Relaxed structures from a DFT study of interstitial Si at the Si core of the Frank partial of vacancy type in SiC (P63mc)

They can include metastable forms and reference structures, such as a clean host or a free molecule. Learned potentials proposed many of the starting structures, and made any amorphous part.

The defect in the dipole's cell (C360Si361, charge +3, net moment 1 μB), relaxed in r2SCAN:
721
Lattice="15.9459 -19.0004 0.0069 16.0182 19.0004 0.1043 0 0 12.3107" pbc="T T T"
C 15.934 -9.078 0.032
C 21.253 -8.99 0.05
Si 19.467 -8.443 0.047
C 14.188 -6.495 0.048
C 19.467 -6.558 0.067
Si 15.972 -5.937 0.064
Si 21.214 -5.889 0.077
C 16.016 -4.065 0.096
C 21.213 -4.031 0.096
C 10.704 -3.712 0.067
Si 17.774 -3.445 0.101
Si 22.938 -3.393 0.129
Si 12.543 -3.342 0.097
C 17.849 -1.569 0.133
Si 16.111 -0.937 0.145
C 8.993 2.876 0.114
C 24.698 3.103 0.105
C 14.289 3.413 0.15
C 19.482 3.419 0.124
Si 10.739 3.761 0.146
Si 21.238 3.987 0.109
Si 16.026 4.062 0.136
C 10.692 5.615 0.11
Si 7.123 5.755 0.064
C 21.276 5.841 0.089
C 16.009 5.933 0.112
Si 12.461 6.385 0.112
Si 17.769 6.574 0.103
C 7.131 7.662 0.064
C 12.469 8.265 0.093
C 17.77 8.464 0.085
Si 10.662 8.692 0.086
Si 15.994 9.081 0.087
C 10.663 10.58 0.068
C 12.682 -1.514 0.176
C 22.993 -1.549 0.202
Si 10.98 -0.87 0.238
Si 21.242 -0.937 0.163
C 16.115 0.929 0.17
C 21.219 0.902 0.169
Si 14.382 1.554 0.192
Si 19.491 1.552 0.156
C 11.043 0.918 0.284
Si 9.236 1.049 0.391
Si 24.298 1.359 0.428
Si 6.343 0.245 1.222
C 7.998 -3.329 1.402
Si 4.467 -2.311 1.423
C 4.505 -0.357 1.355
Si 0.836 0.327 1.447
C 16.809 -16.75 1.481
C 18.63 -14.197 1.523
C 13.242 -14.045 1.511
Si 15.044 -13.488 1.52
Si 20.415 -13.513 1.548
C 15.045 -11.574 1.545
C 9.735 -11.107 1.523
Si 13.287 -10.83 1.54
C 7.946 -8.395 1.502
Si 11.512 -8.156 1.54
C 6.166 -5.681 1.478
Si 7.97 -5.238 1.461
C 2.641 -2.903 1.452
C 25.384 0.359 1.5
Si 27.3 0.512 1.547
C 6.358 2.289 1.476
Si 2.683 2.885 1.476
C 20.407 -11.585 1.574
Si 18.611 -10.997 1.563
C 18.597 -9.1 1.582
C 13.264 -8.939 1.556
C 23.928 -8.738 1.602
Si 16.826 -8.462 1.577
Si 22.116 -8.311 1.598
C 16.835 -6.573 1.6
C 22.114 -6.443 1.611
C 11.515 -6.273 1.556
Si 18.597 -5.947 1.61
Si 13.333 -5.839 1.589
Si 23.866 -5.738 1.622
C 18.624 -4.072 1.636
C 13.387 -3.988 1.632
C 23.85 -3.923 1.63
Si 15.169 -3.424 1.64
Si 20.365 -3.42 1.645
Si 9.812 -3.023 1.609
Si 25.492 -2.99 1.618
C 29.134 -2.933 1.589
Si 24.201 -1.15 1.61
C 30.962 -0.306 1.577
C 27.391 2.501 1.593
Si 29.221 3.026 1.595
Si 8.04 3.32 1.627
Si 23.864 3.84 1.619
C 8.035 5.226 1.615
C 23.933 5.662 1.618
C 18.641 5.93 1.643
Si 25.758 6.002 1.611
Si 9.782 6.108 1.642
Si 15.126 6.543 1.648
Si 20.414 6.506 1.631
C 9.801 7.991 1.626
Si 7.986 8.38 1.605
C 15.124 8.429 1.629
C 20.42 8.386 1.617
Si 23.995 8.717 1.612
Si 13.332 8.949 1.629
Si 18.657 9.076 1.62
C 13.32 10.853 1.61
C 18.645 10.974 1.606
Si 11.513 11.308 1.604
Si 22.203 11.408 1.602
Si 16.863 11.632 1.606
C 11.496 13.24 1.592
C 16.849 13.556 1.59
Si 13.233 14.09 1.593
Si 18.647 14.17 1.581
Si 15.008 16.754 1.575
C 15.261 -1.557 1.682
C 20.432 -1.555 1.693
Si 13.539 -0.916 1.712
Si 18.686 -0.941 1.684
C 13.561 0.926 1.741
C 18.691 0.926 1.709
Si 22.138 1.534 1.681
Si 16.948 1.565 1.707
C 11.678 3.326 1.697
C 16.891 3.44 1.676
C 22.082 3.375 1.656
Si 13.41 3.998 1.685
Si 18.634 4.058 1.665
C 13.372 5.848 1.654
C 9.931 -1.182 1.808
Si 11.829 1.514 1.797
C 8.763 -0.104 2.061
C 7.307 -0.574 2.579
Si 7.182 -2.528 2.897
Si 3.582 0.31 2.929
C 14.066 -16.695 3.024
Si 15.899 -16.095 3.026
Si 8.847 -7.858 3.041
C 8.832 -5.959 3.018
Si 5.316 -4.956 3.01
C 5.351 -3.007 2.97
C 1.75 -0.325 2.972
Si 24.69 1.231 2.984
C 3.602 2.24 3.005
Si 5.412 2.916 3.026
C 15.925 -14.174 3.054
Si 17.723 -13.554 3.066
Si 12.39 -13.307 3.054
C 17.721 -11.638 3.095
C 12.382 -11.397 3.074
Si 15.945 -10.972 3.09
Si 21.267 -10.884 3.122
Si 10.639 -10.575 3.065
C 15.934 -9.078 3.109
C 21.252 -8.997 3.131
C 10.6 -8.686 3.073
Si 14.175 -8.373 3.101
Si 19.471 -8.439 3.126
Si 24.804 -8.046 3.149
C 14.188 -6.495 3.126
C 19.475 -6.55 3.145
Si 15.972 -5.937 3.142
Si 10.658 -5.582 3.095
Si 26.526 -5.266 3.149
C 10.703 -3.712 3.144
C 26.501 -3.326 3.144
Si 28.187 -2.337 3.126
C 28.131 -0.278 3.09
Si 30.019 0.354 3.106
C 24.681 3.057 3.127
Si 26.573 3.315 3.139
C 5.392 4.875 3.079
C 26.598 5.228 3.148
Si 7.123 5.754 3.142
C 7.132 7.66 3.142
C 10.67 10.572 3.146
C 21.305 10.844 3.143
C 15.978 10.984 3.148
Si 14.181 11.555 3.147
Si 19.541 11.584 3.142
C 14.154 13.497 3.134
C 19.533 13.504 3.124
Si 15.941 14.185 3.128
C 15.922 16.115 3.113
Si 17.748 16.748 3.096
C 24.808 -6.177 3.153
Si 21.229 -5.876 3.152
C 16.015 -4.065 3.174
C 21.244 -4.005 3.168
Si 17.773 -3.444 3.179
Si 12.541 -3.343 3.175
Si 22.983 -3.339 3.159
C 17.842 -1.57 3.213
C 23.148 -1.431 3.15
Si 16.108 -0.937 3.223
Si 21.35 -0.92 3.202
C 16.117 0.928 3.244
Si 19.56 1.557 3.238
C 8.993 2.876 3.191
C 14.29 3.413 3.227
C 19.491 3.422 3.206
Si 10.738 3.761 3.224
Si 21.239 3.997 3.2
Si 16.028 4.061 3.213
C 10.692 5.615 3.188
C 16.01 5.933 3.189
C 21.276 5.852 3.175
Si 23.069 6.343 3.154
Si 12.462 6.384 3.189
Si 17.769 6.574 3.18
C 23.077 8.208 3.153
C 12.473 8.261 3.171
C 17.77 8.464 3.162
Si 10.666 8.688 3.163
Si 21.321 8.956 3.154
Si 15.994 9.081 3.164
C 12.678 -1.514 3.252
Si 10.978 -0.87 3.315
C 21.348 0.921 3.263
Si 14.383 1.554 3.268
C 11.041 0.918 3.36
Si 9.234 1.05 3.469
Si 6.343 0.245 4.3
C 4.507 -0.357 4.433
Si 7.97 -5.238 4.539
C 7.998 -3.329 4.48
C 2.641 -2.904 4.531
Si 4.467 -2.312 4.501
Si 0.82 0.325 4.519
C 25.345 0.407 4.482
C 16.802 -16.753 4.558
C 18.628 -14.199 4.601
C 13.241 -14.045 4.588
Si 15.042 -13.489 4.597
Si 20.413 -13.515 4.626
C 15.044 -11.575 4.623
C 9.733 -11.107 4.6
Si 18.61 -10.997 4.64
Si 13.288 -10.83 4.617
C 13.263 -8.939 4.633
C 7.946 -8.392 4.582
Si 11.512 -8.155 4.618
C 11.514 -6.272 4.635
C 6.166 -5.681 4.556
C 30.93 -0.308 4.642
Si 27.263 0.513 4.608
C 6.358 2.289 4.554
Si 2.679 2.882 4.553
C 20.406 -11.587 4.652
C 18.597 -9.098 4.658
C 23.927 -8.745 4.684
Si 16.827 -8.462 4.654
Si 22.118 -8.309 4.675
C 16.838 -6.571 4.677
C 22.116 -6.44 4.687
Si 18.601 -5.942 4.686
Si 13.332 -5.84 4.666
Si 23.865 -5.722 4.688
C 18.635 -4.067 4.708
C 13.386 -3.988 4.709
C 23.845 -3.899 4.69
Si 15.166 -3.424 4.717
Si 20.381 -3.409 4.707
Si 9.812 -3.023 4.687
Si 25.499 -2.984 4.687
C 29.125 -2.934 4.667
C 20.475 -1.542 4.728
Si 24.226 -1.124 4.655
Si 18.711 -0.941 4.74
C 27.386 2.508 4.665
Si 29.213 3.025 4.67
Si 8.04 3.32 4.705
C 22.087 3.359 4.741
Si 23.867 3.808 4.679
Si 18.634 4.058 4.742
C 8.035 5.226 4.693
C 23.933 5.644 4.674
C 13.372 5.847 4.732
C 18.64 5.931 4.721
Si 25.755 6 4.692
Si 9.782 6.108 4.72
Si 15.126 6.542 4.725
Si 20.411 6.512 4.711
C 9.802 7.991 4.705
Si 7.986 8.377 4.684
C 15.126 8.427 4.707
C 20.418 8.39 4.696
Si 23.996 8.723 4.692
Si 13.333 8.948 4.706
Si 18.656 9.078 4.698
C 13.323 10.849 4.689
C 18.644 10.975 4.684
Si 11.516 11.304 4.686
Si 22.203 11.409 4.681
Si 16.863 11.632 4.684
C 11.501 13.225 4.681
C 16.848 13.555 4.669
Si 13.229 14.088 4.672
Si 18.646 14.169 4.659
Si 14.995 16.752 4.65
C 15.254 -1.558 4.756
Si 13.535 -0.916 4.788
C 13.559 0.926 4.815
C 18.706 0.925 4.767
Si 16.956 1.564 4.771
C 11.677 3.327 4.774
C 16.892 3.439 4.752
Si 13.41 3.998 4.761
C 9.931 -1.182 4.886
Si 11.827 1.515 4.873
Si 22.18 1.517 4.878
C 8.763 -0.104 5.139
C 7.308 -0.574 5.657
Si 24.491 1.275 5.866
C 5.351 -3.007 6.048
Si 7.182 -2.529 5.975
C 1.745 -0.325 6.043
Si 3.58 0.309 6.003
C 14.061 -16.695 6.099
Si 15.895 -16.095 6.102
C 15.923 -14.174 6.131
Si 17.722 -13.554 6.143
Si 12.39 -13.303 6.131
Si 10.64 -10.577 6.143
Si 8.848 -7.859 6.121
C 8.832 -5.959 6.097
Si 5.316 -4.956 6.088
C 3.601 2.239 6.082
Si 5.411 2.916 6.104
C 17.721 -11.638 6.172
C 12.386 -11.393 6.152
Si 15.945 -10.973 6.167
Si 21.267 -10.883 6.2
C 15.934 -9.079 6.186
C 21.252 -8.995 6.208
C 10.6 -8.687 6.151
Si 14.175 -8.374 6.179
Si 19.471 -8.438 6.202
Si 24.802 -8.04 6.224
C 14.188 -6.495 6.202
C 19.475 -6.549 6.222
C 24.803 -6.167 6.226
Si 15.972 -5.937 6.218
Si 21.227 -5.873 6.225
Si 10.658 -5.581 6.173
Si 26.522 -5.26 6.226
C 16.015 -4.065 6.248
C 21.241 -4.004 6.24
C 10.704 -3.712 6.223
Si 17.773 -3.444 6.248
Si 22.976 -3.327 6.218
C 26.492 -3.319 6.23
Si 28.178 -2.332 6.201
C 23.131 -1.427 6.2
C 28.107 -0.276 6.16
Si 30.005 0.356 6.175
C 24.699 3.086 6.177
Si 26.554 3.321 6.205
C 5.392 4.875 6.157
C 26.606 5.236 6.224
Si 7.123 5.754 6.22
C 21.274 5.852 6.25
Si 23.072 6.33 6.223
C 7.132 7.66 6.221
C 23.079 8.199 6.228
C 12.472 8.262 6.249
C 17.77 8.464 6.241
Si 10.665 8.69 6.242
Si 21.322 8.953 6.233
Si 15.994 9.081 6.242
C 10.667 10.574 6.227
C 21.306 10.842 6.222
C 15.978 10.984 6.227
Si 14.18 11.556 6.225
Si 19.541 11.583 6.22
C 14.153 13.498 6.213
C 19.533 13.503 6.201
Si 15.94 14.186 6.205
C 15.919 16.115 6.188
Si 17.745 16.748 6.172
Si 12.541 -3.343 6.253
C 17.842 -1.569 6.267
C 12.679 -1.514 6.331
Si 16.107 -0.937 6.289
Si 21.329 -0.923 6.269
C 16.114 0.929 6.309
Si 14.381 1.554 6.339
Si 19.519 1.554 6.32
C 8.993 2.876 6.269
C 14.289 3.413 6.303
C 19.484 3.422 6.284
Si 10.738 3.761 6.301
Si 21.234 3.998 6.272
Si 16.026 4.062 6.288
C 10.692 5.615 6.266
C 16.009 5.933 6.266
Si 12.462 6.384 6.267
Si 17.768 6.574 6.257
Si 10.979 -0.87 6.393
C 11.041 0.918 6.438
C 21.261 0.91 6.365
Si 9.235 1.049 6.547
Si 6.343 0.245 7.377
C 25.259 0.436 7.381
C 4.505 -0.357 7.51
C 16.803 -16.751 7.633
C 6.167 -5.682 7.634
Si 7.971 -5.238 7.617
C 7.999 -3.329 7.558
C 2.64 -2.903 7.607
Si 4.467 -2.312 7.578
Si 0.825 0.327 7.59
Si 27.21 0.539 7.649
C 6.358 2.289 7.631
Si 2.68 2.884 7.629
C 18.629 -14.198 7.678
C 13.24 -14.046 7.665
Si 15.041 -13.489 7.674
Si 20.414 -13.513 7.703
C 15.044 -11.574 7.701
C 20.406 -11.585 7.73
C 9.734 -11.112 7.679
Si 18.61 -10.997 7.717
Si 13.288 -10.829 7.695
C 18.597 -9.098 7.735
C 13.264 -8.939 7.711
Si 16.826 -8.462 7.731
C 7.946 -8.398 7.66
Si 11.512 -8.157 7.697
C 11.515 -6.273 7.712
Si 13.333 -5.839 7.744
C 29.125 -2.927 7.743
Si 24.193 -1.101 7.705
C 30.941 -0.306 7.706
C 27.378 2.508 7.734
Si 29.208 3.025 7.744
Si 23.87 3.805 7.733
C 16.849 13.555 7.746
Si 18.647 14.169 7.737
Si 14.998 16.755 7.724
C 23.926 -8.736 7.762
Si 22.117 -8.306 7.75
C 16.834 -6.573 7.754
C 22.114 -6.436 7.763
Si 18.596 -5.947 7.762
Si 23.861 -5.716 7.756
C 18.623 -4.073 7.783
C 13.388 -3.988 7.787
C 23.838 -3.894 7.758
Si 15.17 -3.423 7.793
Si 20.362 -3.42 7.775
Si 9.812 -3.023 7.765
Si 25.48 -2.96 7.762
C 15.262 -1.557 7.832
C 20.422 -1.56 7.776
Si 18.677 -0.941 7.804
C 18.66 0.924 7.841
Si 16.93 1.565 7.847
Si 8.041 3.32 7.782
C 16.885 3.441 7.829
C 22.08 3.365 7.811
Si 13.409 3.998 7.839
Si 18.628 4.061 7.819
C 8.035 5.226 7.771
C 23.935 5.639 7.752
C 13.372 5.848 7.81
C 18.638 5.933 7.799
Si 25.76 5.993 7.768
Si 9.782 6.108 7.798
Si 15.125 6.543 7.803
Si 20.412 6.508 7.789
C 9.8 7.992 7.782
Si 7.985 8.382 7.762
C 15.124 8.429 7.785
C 20.419 8.387 7.775
Si 23.996 8.713 7.77
Si 13.331 8.95 7.784
Si 18.657 9.077 7.776
C 13.319 10.853 7.767
C 18.645 10.974 7.762
Si 11.512 11.311 7.766
Si 22.204 11.407 7.759
Si 16.863 11.633 7.761
C 11.495 13.242 7.765
Si 13.23 14.094 7.75
Si 13.54 -0.916 7.865
C 13.561 0.927 7.891
Si 22.097 1.523 7.927
C 11.677 3.326 7.851
C 9.932 -1.182 7.964
Si 11.829 1.514 7.95
C 8.764 -0.103 8.216
C 7.307 -0.573 8.735
Si 24.38 1.29 8.735
C 5.351 -3.007 9.126
Si 7.182 -2.528 9.052
C 1.745 -0.324 9.12
Si 3.581 0.31 9.08
C 14.068 -16.687 9.175
Si 15.902 -16.09 9.178
C 15.927 -14.171 9.209
Si 17.725 -13.552 9.22
Si 12.388 -13.305 9.208
C 17.722 -11.637 9.249
C 12.384 -11.396 9.23
Si 15.946 -10.971 9.243
Si 10.638 -10.581 9.221
C 10.599 -8.69 9.229
Si 8.848 -7.86 9.198
C 8.832 -5.96 9.174
Si 5.317 -4.956 9.165
C 22.999 -1.475 9.219
C 28.148 -0.257 9.22
Si 30.038 0.364 9.235
C 3.602 2.24 9.159
Si 5.412 2.917 9.181
C 24.704 3.046 9.247
C 5.392 4.875 9.234
Si 17.747 16.75 9.248
Si 21.267 -10.88 9.278
C 15.934 -9.078 9.263
C 21.253 -8.989 9.287
Si 14.175 -8.373 9.256
Si 19.468 -8.44 9.28
Si 24.797 -8.029 9.304
C 19.469 -6.553 9.3
C 14.188 -6.494 9.28
C 24.795 -6.144 9.307
Si 15.971 -5.937 9.296
Si 21.218 -5.878 9.301
Si 10.658 -5.581 9.251
Si 26.516 -5.25 9.309
C 16.015 -4.065 9.327
C 21.22 -4.016 9.316
C 10.705 -3.712 9.3
Si 17.773 -3.446 9.328
Si 12.543 -3.342 9.33
Si 22.939 -3.343 9.264
C 26.477 -3.263 9.313
Si 28.199 -2.314 9.279
Si 21.232 -0.937 9.309
C 8.994 2.876 9.347
Si 26.554 3.301 9.275
Si 21.236 3.989 9.349
C 26.605 5.22 9.305
C 10.692 5.616 9.344
Si 7.123 5.755 9.297
C 21.275 5.842 9.331
C 16.008 5.934 9.344
Si 23.077 6.311 9.307
Si 12.461 6.386 9.345
Si 17.767 6.575 9.336
C 7.131 7.662 9.298
C 23.08 8.186 9.308
C 12.469 8.265 9.326
C 17.769 8.464 9.318
Si 10.662 8.693 9.319
Si 21.324 8.949 9.311
Si 15.993 9.082 9.32
C 10.662 10.581 9.304
C 21.307 10.839 9.299
C 15.978 10.985 9.304
Si 14.181 11.557 9.302
Si 19.542 11.582 9.297
C 14.156 13.501 9.289
C 19.534 13.503 9.279
Si 15.942 14.187 9.282
C 15.922 16.118 9.264
C 17.847 -1.57 9.354
C 12.683 -1.514 9.408
Si 16.109 -0.937 9.372
C 16.106 0.929 9.393
C 21.191 0.897 9.402
Si 14.377 1.554 9.42
Si 19.473 1.555 9.384
C 14.287 3.413 9.382
C 19.478 3.422 9.36
Si 10.739 3.761 9.379
Si 16.023 4.062 9.367
Si 10.981 -0.87 9.471
C 11.044 0.918 9.516
Si 9.237 1.049 9.625
Si 6.343 0.246 10.454
Si 25.377 0.184 10.468
C 7.999 -3.329 10.635
C 4.505 -0.356 10.587
C 16.807 -16.749 10.711
C 13.251 -14.032 10.744
C 7.946 -8.398 10.736
C 6.167 -5.682 10.711
Si 7.971 -5.238 10.694
C 2.641 -2.903 10.684
Si 4.467 -2.311 10.655
Si 0.829 0.329 10.669
C 6.358 2.289 10.709
Si 2.683 2.885 10.707
C 18.63 -14.197 10.756
Si 15.05 -13.481 10.752
Si 20.415 -13.513 10.781
C 15.048 -11.57 10.778
C 20.406 -11.585 10.807
C 9.729 -11.121 10.756
Si 18.61 -10.997 10.795
Si 13.289 -10.829 10.772
C 18.596 -9.1 10.813
C 13.264 -8.939 10.788
C 23.926 -8.735 10.837
Si 16.825 -8.463 10.809
Si 22.121 -8.297 10.829
Si 11.513 -8.156 10.773
C 16.833 -6.573 10.832
C 22.12 -6.415 10.842
C 11.515 -6.273 10.79
Si 18.595 -5.947 10.842
Si 13.333 -5.839 10.822
Si 23.869 -5.681 10.84
C 23.838 -3.799 10.847
Si 9.813 -3.023 10.843
Si 25.503 -2.918 10.843
C 29.133 -2.925 10.818
C 30.942 -0.301 10.79
Si 27.529 0.578 10.835
C 27.408 2.539 10.831
Si 29.238 3.052 10.828
Si 23.878 3.732 10.828
C 8.035 5.226 10.848
C 23.935 5.592 10.836
Si 25.753 5.98 10.845
Si 7.984 8.382 10.839
Si 23.997 8.713 10.845
C 13.32 10.853 10.844
C 18.645 10.974 10.839
Si 11.514 11.31 10.84
Si 22.204 11.407 10.836
Si 16.864 11.633 10.839
C 11.499 13.24 10.832
C 16.849 13.556 10.823
Si 13.234 14.093 10.825
Si 18.648 14.17 10.814
Si 15.006 16.757 10.802
C 18.624 -4.072 10.865
C 13.388 -3.987 10.865
Si 15.17 -3.423 10.873
Si 20.366 -3.425 10.866
C 15.263 -1.557 10.914
C 20.445 -1.558 10.892
Si 23.635 -1.134 10.886
Si 13.541 -0.916 10.945
Si 18.684 -0.943 10.9
C 18.658 0.923 10.927
Si 22.039 1.473 10.924
Si 16.928 1.564 10.932
Si 8.041 3.32 10.86
C 11.678 3.326 10.93
C 22.086 3.313 10.884
C 16.884 3.44 10.908
Si 13.409 3.998 10.918
Si 18.626 4.06 10.897
C 13.372 5.849 10.888
C 18.638 5.932 10.876
Si 9.781 6.109 10.875
Si 15.125 6.543 10.881
Si 20.411 6.508 10.865
C 9.799 7.993 10.86
C 15.124 8.429 10.862
C 20.418 8.386 10.851
Si 13.331 8.95 10.861
Si 18.656 9.077 10.854
C 9.933 -1.182 11.041
C 13.562 0.927 10.974
Si 11.829 1.514 11.03
C 23.736 0.72 11.152
C 8.764 -0.103 11.294
C 7.307 -0.573 11.812
Si 7.182 -2.528 12.129
Si 5.316 -4.956 12.243
C 5.351 -3.007 12.203
C 1.747 -0.323 12.2
Si 3.582 0.311 12.159
C 3.603 2.241 12.237
C 14.079 -16.687 12.258
Si 15.908 -16.088 12.259
C 15.929 -14.169 12.287
Si 17.726 -13.551 12.299
Si 12.391 -13.302 12.287
C 17.722 -11.636 12.328
C 12.385 -11.394 12.307
Si 15.946 -10.971 12.323
Si 10.639 -10.579 12.295
C 10.599 -8.689 12.304
Si 14.175 -8.373 12.334
Si 8.848 -7.86 12.274
C 8.832 -5.96 12.251
Si 10.658 -5.581 12.328
Si 5.412 2.917 12.259
C 5.393 4.875 12.312
C 15.923 16.118 12.343
Si 17.748 16.75 12.327
Si 21.268 -10.881 12.353
Si 24.798 -8.032 12.373
C 24.797 -6.147 12.373
Si 26.519 -5.254 12.371
C 26.486 -3.26 12.366
Si 28.218 -2.322 12.361
C 28.227 -0.269 12.368
Si 30.074 0.361 12.358
Si 26.557 3.315 12.384
C 26.608 5.229 12.383
Si 23.076 6.316 12.376
C 23.08 8.189 12.381
Si 21.323 8.95 12.386
C 21.307 10.84 12.376
C 15.978 10.984 12.381
Si 14.181 11.557 12.379
Si 19.542 11.582 12.375
C 14.156 13.5 12.366
C 19.533 13.503 12.357
Si 15.943 14.187 12.36
